Relaxed crystal structures

Al2GeSe4 (R-3m), relaxed in HSE06+D3:
{"group": "R-3m", "cell": {"a": 3.835, "c": 39.012}, "sites": [["Ge", "3a", 0, 0, 0], ["Al", "6c", 0, 0, 0.2344], ["Se", "6c", 0, 0, 0.1259], ["Se", "6c", 0, 0, 0.2929]]}

MgAl2Se2S2 (R-3m), relaxed in HSE06+D3:
{"group": "R-3m", "cell": {"a": 3.721, "c": 36.935}, "sites": [["Mg", "3a", 0, 0, 0], ["Al", "6c", 0, 0, 0.2325], ["S", "6c", 0, 0, 0.1256], ["Se", "6c", 0, 0, 0.2938]]}

CdAl2Se2S2 (R-3m), relaxed in HSE06+D3:
{"group": "R-3m", "cell": {"a": 3.82, "c": 37.285}, "sites": [["Cd", "3a", 0, 0, 0], ["Al", "6c", 0, 0, 0.2374], ["Se", "6c", 0, 0, 0.1242], ["S", "6c", 0, 0, 0.295]]}

MgAl2Te2Se2 (R-3m), relaxed in HSE06+D3:
{"group": "R-3m", "cell": {"a": 4.031, "c": 39.24}, "sites": [["Mg", "3a", 0, 0, 0], ["Al", "6c", 0, 0, 0.2408], ["Te", "6c", 0, 0, 0.124], ["Se", "6c", 0, 0, 0.299]]}

MgGa2S4 (R-3m), relaxed in HSE06+D3:
{"group": "R-3m", "cell": {"a": 3.666, "c": 36.049}, "sites": [["Mg", "3a", 0, 0, 0], ["Ga", "6c", 0, 0, 0.2359], ["S", "6c", 0, 0, 0.1248], ["S", "6c", 0, 0, 0.2962]]}

Li2GeI4 (R-3m), relaxed in r2SCAN+rVV10:
{"group": "R-3m", "cell": {"a": 4.406, "c": 41.722}, "sites": [["Ge", "3a", 0, 0, 0], ["Li", "6c", 0, 0, 0.1905], ["I", "6c", 0, 0, 0.1232], ["I", "6c", 0, 0, 0.2934]]}

Cu2GeI4 (R-3m), relaxed in r2SCAN+rVV10:
{"group": "R-3m", "cell": {"a": 4.144, "c": 42.535}, "sites": [["Ge", "3a", 0, 0, 0], ["Cu", "6c", 0, 0, 0.1828], ["I", "6c", 0, 0, 0.1223], ["I", "6c", 0, 0, 0.2914]]}

Ga2GeSe2Br2 (R-3m), relaxed in r2SCAN+rVV10:
{"group": "R-3m", "cell": {"a": 3.83, "c": 43.594}, "sites": [["Ge", "3a", 0, 0, 0], ["Ga", "6c", 0, 0, 0.4722], ["Se", "6c", 0, 0, 0.1131], ["Br", "6c", 0, 0, 0.3722]]}

Li2Cd2S3 (R-3m), relaxed in r2SCAN+rVV10:
{"group": "R-3m", "cell": {"a": 3.906, "c": 28.423}, "sites": [["S", "3a", 0, 0, 0], ["Cd", "6c", 0, 0, 0.3877], ["S", "6c", 0, 0, 0.2243], ["Li", "6c", 0, 0, 0.1372]]}

Li2Cd2S3 (R-3m), relaxed in HSE06+D3:
{"group": "R-3m", "cell": {"a": 3.852, "c": 27.968}, "sites": [["S", "3a", 0, 0, 0], ["Cd", "6c", 0, 0, 0.3882], ["S", "6c", 0, 0, 0.2236], ["Li", "6c", 0, 0, 0.1375]]}

Na2Cd2S3 (R-3m), relaxed in HSE06+D3:
{"group": "R-3m", "cell": {"a": 4.041, "c": 29.289}, "sites": [["S", "3a", 0, 0, 0], ["Cd", "6c", 0, 0, 0.3834], ["S", "6c", 0, 0, 0.2341], ["Na", "6c", 0, 0, 0.1361]]}

Li2SnI4 (R-3m), relaxed in r2SCAN+rVV10:
{"group": "R-3m", "cell": {"a": 4.551, "c": 41.986}, "sites": [["Sn", "3a", 0, 0, 0], ["Li", "6c", 0, 0, 0.1919], ["I", "6c", 0, 0, 0.1247], ["I", "6c", 0, 0, 0.29]]}

Li2GeI2Br2 (R-3m), relaxed in HSE06+D3:
{"group": "R-3m", "cell": {"a": 4.188, "c": 38.725}, "sites": [["Ge", "3a", 0, 0, 0], ["Li", "6c", 0, 0, 0.1941], ["Br", "6c", 0, 0, 0.1276], ["I", "6c", 0, 0, 0.2886]]}
